Relaxed point defects in ScVO4 (I41/amd)

Each is one defect in a periodic cell, named by the atoms that it adds and removes. Nearby atoms may have rearranged, and its site needn't be the most stable one. Unless it was free, the lattice is the bulk crystal's, which may come from another functional.

Zr in place of one V atom (O48Sc12V11Zr, charge +1), loosely relaxed in r2SCAN:
72
Lattice="6.781 -6.781 0 3.3905 -3.3905 9.1745 -3.3905 -10.1715 3.0582" pbc="T T T"
V 3.385 -5.044 0.747
Sc -0.035 -1.879 0.718
O 6.47 -6.588 1.07
O 0.002 -3.903 1.114
O 3.346 -6.362 1.828
O 3.437 -3.775 1.912
O 3.428 -10.514 1.963
Sc 3.42 -8.442 2.269
V -0.032 -5.126 2.326
O 6.104 -6.314 2.497
O 5.434 -8.765 2.714
O 1.326 -8.532 2.713
O 1.263 -1.578 2.708
O -1.453 -8.563 2.962
O -1.333 -11.866 3.428
O 5.461 -11.772 3.425
O 1.28 -5.059 3.438
O 1.276 -11.785 3.472
V 0.051 -8.441 3.811
V 6.702 -8.347 3.779
Sc 3.29 -5.086 3.761
Sc 3.371 -11.93 3.903
O 3.412 -7.171 4.165
O 3.33 -13.926 4.295
O 3.328 -9.803 4.354
O -0.169 -7.095 4.832
O 6.836 -9.658 4.897
Zr 4.334 -15.36 5.038
O -0.249 -9.671 5.011
O 6.651 -7.097 4.982
Sc 6.77 -11.744 5.35
V 3.358 -8.443 5.333
Sc -0.026 -11.846 5.383
O 4.72 -5.049 5.524
O 4.694 -11.858 5.82
O 2.046 -11.821 5.84
O 2.111 -5.074 5.777
O 2.021 -8.39 6.395
O 4.651 -8.467 6.469
Sc 6.746 -8.422 6.815
V 3.49 -5.034 6.771
O 4.751 -15.109 6.902
V 3.373 -11.834 6.902
Sc 0.029 -8.436 7.139
O -0.041 -13.16 7.306
O 6.815 -13.114 7.278
O 0.033 -10.545 7.322
O 6.782 -10.502 7.275
O 3.467 -3.715 7.842
O 3.478 -6.331 7.913
O 3.314 -13.136 8.013
O 3.389 -10.53 8.023
Sc 3.408 -8.412 8.327
V 0.009 -11.853 8.406
V 6.784 -11.817 8.376
Sc 3.518 -15.223 8.558
O 1.361 -8.427 8.847
O 8.035 -8.433 8.771
O 5.434 -8.437 8.88
O 5.545 -15.247 9.112
O 5.465 -18.549 9.485
O 5.472 -11.861 9.474
O 8.079 -11.886 9.483
O 1.29 -11.816 9.545
Sc 3.402 -11.883 9.845
V 6.914 -15.209 10.076
O 3.391 -16.523 10.435
O 3.342 -13.913 10.414
O 3.314 -9.931 10.585
O 6.885 -16.536 11.134
Sc 6.649 -18.583 11.344
V 3.378 -15.216 11.53

Zr in place of one V atom (O48Sc12V11Zr, charge +3), loosely relaxed in r2SCAN:
72
Lattice="6.781 -6.781 0 3.3905 -3.3905 9.1745 -3.3905 -10.1715 3.0582" pbc="T T T"
V 3.448 -5.159 0.694
Sc -0.061 -1.822 0.868
O -0.14 -3.826 1.23
O 3.265 -10.558 1.737
O 3.324 -6.423 1.842
Sc 3.423 -8.481 2.315
V -0.129 -5.133 2.33
O -1.286 -8.525 2.637
O 1.312 -8.481 2.679
O 5.521 -8.352 2.733
O 1.335 -1.754 2.709
O 5.328 -11.989 3.386
O -1.345 -11.918 3.411
O 1.21 -11.802 3.385
O 1.195 -5.052 3.421
Sc 3.297 -11.696 3.543
V -0.006 -8.466 3.77
V 6.825 -8.489 3.843
O 5.227 -5.386 3.939
Sc 3.178 -5.249 3.88
O 3.468 -14.421 4.043
O 3.468 -9.787 4.204
O 3.264 -7.236 4.29
O 3.822 -15.627 4.928
O 0.475 -14.018 4.87
O -0.021 -9.76 4.898
O 6.754 -9.822 4.893
O 0.024 -7.167 4.881
O 6.937 -7.24 4.993
Sc -0.023 -11.822 5.227
Sc 6.954 -11.881 5.423
V 3.409 -8.522 5.389
O 2.334 -11.994 5.577
O 2.26 -4.991 5.768
Zr 2.402 -14.153 5.86
O 4.945 -11.732 6.005
O 4.427 -15.081 6.112
O 4.874 -4.997 6.45
O 2.101 -8.573 6.484
O 4.731 -8.448 6.461
Sc 0.005 -8.49 6.753
Sc 6.849 -8.534 6.831
V 3.549 -11.748 6.879
O 0.3 -13.259 7.141
V 3.369 -4.996 7.126
O 0.068 -10.63 7.197
O 6.936 -13.213 7.277
O 6.944 -10.589 7.326
O 3.292 -13.296 7.645
O 3.344 -10.531 8.017
O 3.237 -6.387 8.084
V 0.107 -11.958 8.261
V 6.799 -11.915 8.398
O 3.307 -3.762 8.374
Sc 3.325 -15.402 8.528
O 5.451 -15.274 8.534
Sc 3.363 -8.463 8.474
O 8.095 -8.64 8.733
O 1.26 -8.554 8.868
O 5.459 -8.373 8.92
O 5.365 -11.908 9.299
O 5.571 -18.81 9.359
O 1.355 -11.899 9.429
O 8.005 -11.906 9.622
V 6.645 -15.274 9.795
Sc 3.414 -11.865 10.018
O 3.546 -13.966 10.302
O 3.523 -16.617 10.418
O 3.372 -9.802 10.389
O 6.591 -16.534 10.981
Sc 6.814 -18.637 11.198
V 3.319 -15.252 11.42

Zr in place of one V atom (O48Sc12V11Zr, charge +2, atomic moments summing to 0.8 μB), loosely relaxed in r2SCAN:
72
Lattice="6.781 -6.781 0 3.3905 -3.3905 9.1745 -3.3905 -10.1715 3.0582" pbc="T T T"
V 3.421 -5.141 0.754
Sc -0.012 -1.682 0.939
O 0.028 -3.727 1.301
O 3.287 -10.539 1.733
O 3.363 -6.481 1.764
Sc 3.414 -8.5 2.312
V 0.042 -5.064 2.338
O -1.3 -8.525 2.735
O 1.295 -8.41 2.736
O 5.507 -8.434 2.803
O 1.357 -1.706 2.77
O 1.279 -11.763 3.347
O 5.497 -11.87 3.396
O 1.355 -5.117 3.446
O -1.305 -11.847 3.453
Sc 3.393 -11.832 3.479
V -0.007 -8.475 3.842
O 5.298 -5.388 3.825
O 3.434 -13.846 3.861
V 6.838 -8.48 3.89
O 3.438 -9.833 4.213
Sc 3.328 -5.166 4.199
O 3.312 -7.243 4.304
O 3.375 -16.341 4.767
O 0.454 -13.996 4.922
O 0.091 -9.789 4.926
O 6.839 -9.809 4.94
O -0.068 -7.198 4.988
O 6.903 -7.217 5.034
Sc 0.01 -11.854 5.321
Sc 6.85 -11.872 5.393
V 3.459 -8.565 5.358
O 4.226 -15.753 5.608
Zr 2.53 -14.252 5.557
O 2.222 -12.059 5.654
O 4.839 -11.625 5.867
O 2.077 -5.021 5.935
O 4.643 -4.988 6.146
O 2.171 -8.603 6.493
O 4.76 -8.508 6.471
V 3.52 -11.858 6.836
Sc 0.141 -8.486 6.799
Sc 6.851 -8.492 6.9
V 3.304 -4.997 7.164
O 0.124 -13.204 7.27
O 6.836 -13.166 7.305
O 0.098 -10.589 7.267
O 3.542 -13.52 7.358
O 6.813 -10.537 7.39
O 3.342 -10.697 8.058
O 3.329 -6.391 8.108
O 3.343 -3.726 8.342
V 0.08 -11.894 8.376
V 6.785 -11.879 8.439
Sc 3.402 -8.52 8.428
Sc 3.236 -15.368 8.52
O 5.423 -15.247 8.457
O 8.105 -8.577 8.82
O 1.279 -8.413 8.772
O 5.464 -8.372 8.912
O 5.399 -11.939 9.431
O 5.544 -18.724 9.467
O 1.369 -11.931 9.501
O 8.065 -11.897 9.59
V 6.641 -15.168 9.696
Sc 3.409 -11.789 10.086
O 3.415 -13.93 10.263
O 3.375 -9.723 10.347
O 3.415 -16.551 10.438
O 6.652 -16.51 10.715
Sc 6.806 -18.518 11.369
V 3.35 -15.186 11.458

Zr in place of one V atom (O128Sc32V31Zr, charge -1), loosely relaxed in r2SCAN:
192
Lattice="-13.562 0 0 0 -13.562 0 -6.781 -6.781 12.2327" pbc="T T T"
O -11.465 -8.465 0.326
O -8.847 -8.492 0.328
O -4.701 -8.486 0.334
O -2.083 -8.461 0.317
O -11.474 -1.715 0.321
O -8.853 -1.692 0.331
O -4.711 -1.684 0.332
O -2.093 -1.713 0.323
Sc -13.556 -8.492 0.699
Sc -13.567 -1.683 0.698
V -10.162 -11.869 0.756
V -3.393 -11.864 0.758
Sc -6.774 -8.484 0.764
V -10.174 -5.087 0.769
V -3.39 -5.083 0.768
Sc -6.781 -1.692 0.765
O -13.558 -13.259 0.95
O -13.565 -10.478 0.955
O -6.778 -13.184 1.19
O -6.777 -10.553 1.191
O -13.561 -6.398 1.21
O -6.78 -6.402 1.199
O -13.561 -3.778 1.209
O -6.78 -3.774 1.2
O -10.197 -13.187 1.84
O -3.354 -13.182 1.842
O -3.355 -10.549 1.847
O -10.2 -10.558 1.854
O -10.172 -6.402 1.857
O -3.388 -6.398 1.858
O -10.174 -3.774 1.862
O -3.389 -3.771 1.86
Zr -13.546 -11.872 2.29
V -6.771 -11.869 2.287
Sc -10.18 -8.483 2.29
Sc -3.39 -8.479 2.29
V -13.559 -5.088 2.296
V -6.779 -5.088 2.29
Sc -10.176 -1.692 2.292
Sc -3.386 -1.688 2.292
O -14.883 -8.504 2.739
O -12.253 -8.511 2.732
O -8.098 -8.478 2.723
O -5.471 -8.477 2.721
O -14.875 -1.666 2.734
O -12.245 -1.662 2.738
O -8.094 -1.694 2.722
O -5.467 -1.694 2.723
O -8.081 -11.869 3.375
O -5.461 -11.869 3.372
O -14.875 -5.088 3.393
O -12.243 -5.087 3.391
O -8.092 -5.088 3.382
O -5.465 -5.087 3.381
O -14.943 -11.869 3.62
O -12.163 -11.872 3.635
V -13.561 -15.265 3.825
V -6.781 -15.256 3.813
V -13.566 -8.471 3.825
V -6.784 -8.477 3.813
Sc -10.174 -5.082 3.819
Sc -3.382 -5.087 3.818
Sc -10.177 -11.859 3.882
Sc -3.365 -11.866 3.888
O -10.178 -3.009 4.249
O -10.151 -13.951 4.264
O -3.403 -13.959 4.258
O -10.157 -9.771 4.258
O -3.408 -9.777 4.261
O -10.186 -7.153 4.252
O -3.383 -7.158 4.251
O -3.377 -3.015 4.252
O -13.563 -13.973 4.945
O -6.78 -13.948 4.912
O -13.563 -9.764 4.943
O -6.781 -9.786 4.912
O -13.56 -7.152 4.911
O -6.782 -7.162 4.9
O -13.56 -3.022 4.911
O -6.78 -3.01 4.9
V -10.174 -15.263 5.349
V -3.379 -15.268 5.348
Sc -6.787 -11.867 5.339
V -10.179 -8.462 5.348
V -3.384 -8.467 5.349
Sc -13.563 -5.086 5.348
Sc -6.782 -5.085 5.343
Sc -13.565 -11.868 5.383
O -8.86 -11.864 5.774
O -4.718 -11.868 5.786
O -15.64 -5.086 5.784
O -11.486 -5.082 5.785
O -8.86 -5.081 5.775
O -4.703 -5.087 5.777
O -15.652 -11.867 5.933
O -11.494 -11.852 5.963
O -8.854 -15.267 6.428
O -4.7 -15.269 6.423
O -8.857 -8.462 6.422
O -4.702 -8.466 6.428
O -15.638 -15.255 6.458
O -11.479 -15.251 6.456
O -15.64 -8.479 6.456
O -11.481 -8.482 6.46
Sc -13.558 -15.256 6.881
Sc -6.778 -15.253 6.859
V -17.003 -11.867 6.936
V -10.128 -11.863 6.938
Sc -13.561 -8.479 6.88
Sc -6.78 -8.484 6.859
V -16.955 -5.085 6.873
V -10.171 -5.082 6.873
O -13.56 -17.336 7.316
O -6.772 -17.337 7.29
O -13.565 -13.187 7.346
O -6.787 -13.176 7.307
O -6.783 -10.561 7.308
O -13.559 -6.399 7.314
O -6.784 -6.4 7.288
O -13.575 -10.544 7.352
O -16.951 -17.335 7.965
O -10.175 -17.333 7.964
O -16.986 -13.185 8.024
O -10.138 -13.185 8.022
O -16.987 -10.548 8.021
O -10.123 -10.547 8.03
O -16.948 -6.397 7.964
O -10.172 -6.395 7.963
Sc -16.95 -15.259 8.407
Sc -10.174 -15.258 8.408
V -13.563 -11.867 8.429
V -6.779 -11.869 8.407
Sc -16.952 -8.473 8.408
Sc -10.177 -8.47 8.408
V -13.557 -5.087 8.408
V -6.776 -5.088 8.385
O -12.25 -15.259 8.849
O -8.099 -15.227 8.795
O -5.463 -15.21 8.786
O -8.1 -8.52 8.787
O -5.463 -8.509 8.791
O -14.874 -15.259 8.853
O -14.877 -8.47 8.852
O -12.253 -8.474 8.85
O -12.245 -18.65 9.502
O -5.456 -18.656 9.466
O -14.871 -18.649 9.499
O -8.099 -18.642 9.463
O -14.872 -11.872 9.528
O -12.247 -11.863 9.521
O -8.085 -11.87 9.509
O -5.47 -11.869 9.504
Sc -16.95 -18.652 9.934
Sc -10.165 -18.648 9.936
V -13.56 -15.255 9.942
V -6.779 -15.208 9.878
V -13.565 -8.477 9.942
V -6.783 -8.522 9.877
Sc -16.955 -11.869 9.955
Sc -10.163 -11.868 9.955
O -16.957 -16.571 10.357
O -10.166 -16.568 10.357
O -16.941 -13.947 10.391
O -10.18 -13.944 10.387
O -16.943 -9.792 10.387
O -10.186 -9.79 10.392
O -16.957 -7.168 10.361
O -10.165 -7.166 10.355
O -6.766 -16.57 10.863
O -6.791 -7.16 10.859
O -13.556 -16.571 11.03
O -13.557 -13.945 11.04
O -6.779 -13.939 11.037
O -13.564 -9.788 11.039
O -6.781 -9.793 11.036
O -13.563 -7.162 11.031
Sc -6.782 -18.648 11.427
Sc -13.56 -18.647 11.469
V -16.938 -15.268 11.467
V -10.175 -15.264 11.465
Sc -13.563 -11.866 11.471
Sc -6.782 -11.866 11.476
V -16.943 -8.474 11.467
V -10.183 -8.469 11.466
O -18.238 -18.646 11.875
O -15.626 -18.645 11.899
O -11.495 -18.647 11.908
O -8.885 -18.646 11.866
O -18.263 -11.868 11.903
O -15.64 -11.867 11.914
O -11.487 -11.866 11.914
O -8.863 -11.865 11.901

Zr in place of one V atom (O128Sc32V31Zr, atomic moments summing to 0.8 μB), relaxed in r2SCAN:
192
Lattice="-13.562 0 0 0 -13.562 0 -6.781 -6.781 12.2327" pbc="T T T"
O -11.465 -8.475 0.33
O -8.847 -8.499 0.331
O -4.697 -8.494 0.337
O -2.078 -8.47 0.32
O -11.478 -1.713 0.324
O -8.858 -1.691 0.336
O -4.707 -1.684 0.335
O -2.089 -1.71 0.325
Sc -13.556 -8.467 0.692
Sc -13.567 -1.73 0.694
V -10.167 -11.87 0.765
V -3.392 -11.869 0.764
Sc -6.772 -8.485 0.765
V -10.175 -5.089 0.767
V -3.386 -5.089 0.767
Sc -6.782 -1.697 0.765
O -13.558 -13.279 0.957
O -13.561 -10.475 0.964
O -6.777 -13.186 1.188
O -6.777 -10.558 1.189
O -13.56 -6.405 1.215
O -6.778 -6.405 1.2
O -13.559 -3.789 1.21
O -6.779 -3.778 1.2
O -10.201 -13.186 1.849
O -3.358 -13.184 1.852
O -10.196 -10.563 1.866
O -3.358 -10.558 1.855
O -10.172 -6.404 1.856
O -3.382 -6.403 1.858
O -10.176 -3.777 1.863
O -3.385 -3.776 1.86
Zr -13.556 -11.878 2.294
V -6.772 -11.872 2.282
Sc -10.171 -8.478 2.291
Sc -3.393 -8.478 2.292
V -13.556 -5.096 2.302
V -6.776 -5.092 2.291
Sc -10.169 -1.701 2.293
Sc -3.392 -1.698 2.293
O -14.876 -8.516 2.731
O -12.248 -8.513 2.728
O -8.094 -8.482 2.724
O -5.468 -8.484 2.722
O -14.871 -1.672 2.723
O -12.246 -1.667 2.732
O -8.094 -1.693 2.722
O -5.467 -1.696 2.724
O -8.08 -11.873 3.373
O -5.463 -11.871 3.369
O -14.871 -5.09 3.395
O -12.242 -5.09 3.394
O -8.089 -5.09 3.383
O -5.462 -5.09 3.381
O -14.954 -11.868 3.621
O -12.154 -11.874 3.625
V -13.561 -15.265 3.819
V -6.781 -15.256 3.816
V -13.561 -8.477 3.819
V -6.78 -8.482 3.816
Sc -10.169 -5.082 3.819
Sc -3.382 -5.092 3.819
Sc -10.142 -11.858 3.887
Sc -3.397 -11.869 3.888
O -3.375 -7.166 4.247
O -10.179 -3.005 4.246
O -3.397 -13.961 4.255
O -10.154 -13.947 4.262
O -10.157 -9.773 4.257
O -3.402 -9.785 4.263
O -10.184 -7.155 4.251
O -3.37 -3.016 4.25
O -13.563 -13.954 4.921
O -6.779 -13.948 4.914
O -13.551 -9.782 4.93
O -6.778 -9.79 4.914
O -13.56 -7.16 4.904
O -6.778 -7.166 4.901
O -13.561 -3.015 4.911
O -6.781 -3.01 4.9
V -10.175 -15.26 5.348
V -3.376 -15.269 5.347
Sc -6.78 -11.868 5.348
V -10.177 -8.463 5.349
V -3.377 -8.472 5.348
Sc -13.562 -5.088 5.348
Sc -6.781 -5.088 5.339
Sc -13.563 -11.869 5.425
O -8.858 -11.866 5.772
O -4.703 -11.867 5.775
O -15.638 -5.089 5.782
O -11.486 -5.081 5.784
O -8.862 -5.08 5.772
O -4.699 -5.091 5.773
O -15.635 -11.873 5.953
O -11.492 -11.859 5.963
O -8.857 -15.266 6.426
O -4.698 -15.27 6.419
O -11.485 -15.245 6.45
O -8.855 -8.461 6.42
O -4.696 -8.465 6.426
O -15.632 -15.247 6.456
O -15.63 -8.488 6.451
O -11.482 -8.486 6.458
Sc -13.558 -15.261 6.891
Sc -6.777 -15.25 6.858
V -16.995 -11.867 6.938
V -10.127 -11.864 6.938
Sc -13.558 -8.481 6.89
Sc -6.776 -8.488 6.859
V -16.952 -5.087 6.872
V -10.171 -5.082 6.871
O -13.56 -17.34 7.315
O -6.771 -17.338 7.286
O -13.553 -13.189 7.346
O -6.78 -13.175 7.306
O -6.777 -10.563 7.307
O -13.558 -6.4 7.31
O -6.785 -6.399 7.287
O -13.571 -10.55 7.354
O -16.948 -17.336 7.963
O -10.177 -17.333 7.963
O -16.994 -13.184 8.028
O -10.139 -13.186 8.023
O -16.981 -10.548 8.022
O -10.12 -10.549 8.03
O -16.944 -6.398 7.966
O -10.172 -6.395 7.965
Sc -16.95 -15.259 8.407
Sc -10.173 -15.257 8.408
V -13.559 -11.871 8.437
V -6.776 -11.869 8.407
Sc -16.951 -8.474 8.408
Sc -10.175 -8.473 8.408
V -13.558 -5.091 8.408
V -6.777 -5.087 8.381
O -12.25 -15.265 8.849
O -8.099 -15.229 8.795
O -5.464 -15.213 8.786
O -8.098 -8.523 8.787
O -5.461 -8.51 8.792
O -14.873 -15.261 8.853
O -14.876 -8.469 8.854
O -12.252 -8.475 8.851
O -14.869 -18.652 9.503
O -12.247 -18.654 9.504
O -5.459 -18.654 9.469
O -8.097 -18.639 9.467
O -14.87 -11.879 9.531
O -12.246 -11.865 9.529
O -8.082 -11.87 9.508
O -5.47 -11.865 9.507
Sc -16.949 -18.652 9.924
Sc -10.168 -18.652 9.925
V -13.56 -15.259 9.944
V -6.779 -15.212 9.878
V -13.564 -8.478 9.945
V -6.781 -8.521 9.877
Sc -16.958 -11.87 9.957
Sc -10.158 -11.871 9.957
O -16.962 -16.577 10.359
O -10.16 -16.578 10.363
O -10.179 -13.951 10.39
O -16.94 -13.95 10.398
O -16.943 -9.789 10.39
O -10.184 -9.791 10.396
O -16.964 -7.161 10.368
O -10.159 -7.165 10.359
O -6.771 -16.57 10.867
O -6.784 -7.159 10.855
O -13.556 -16.574 11.032
O -13.555 -13.951 11.044
O -6.779 -13.942 11.041
O -13.565 -9.788 11.043
O -6.78 -9.789 11.047
O -13.564 -7.165 11.034
Sc -6.782 -18.647 11.397
Sc -13.561 -18.65 11.468
V -16.938 -15.272 11.468
V -10.173 -15.271 11.467
Sc -13.562 -11.868 11.477
Sc -6.781 -11.866 11.469
V -16.945 -8.472 11.47
V -10.182 -8.471 11.468
O -11.488 -18.65 11.91
O -8.865 -18.655 11.889
O -18.261 -18.645 11.896
O -15.635 -18.647 11.907
O -18.264 -11.87 11.902
O -15.641 -11.867 11.914
O -11.483 -11.871 11.917
O -8.86 -11.87 11.899
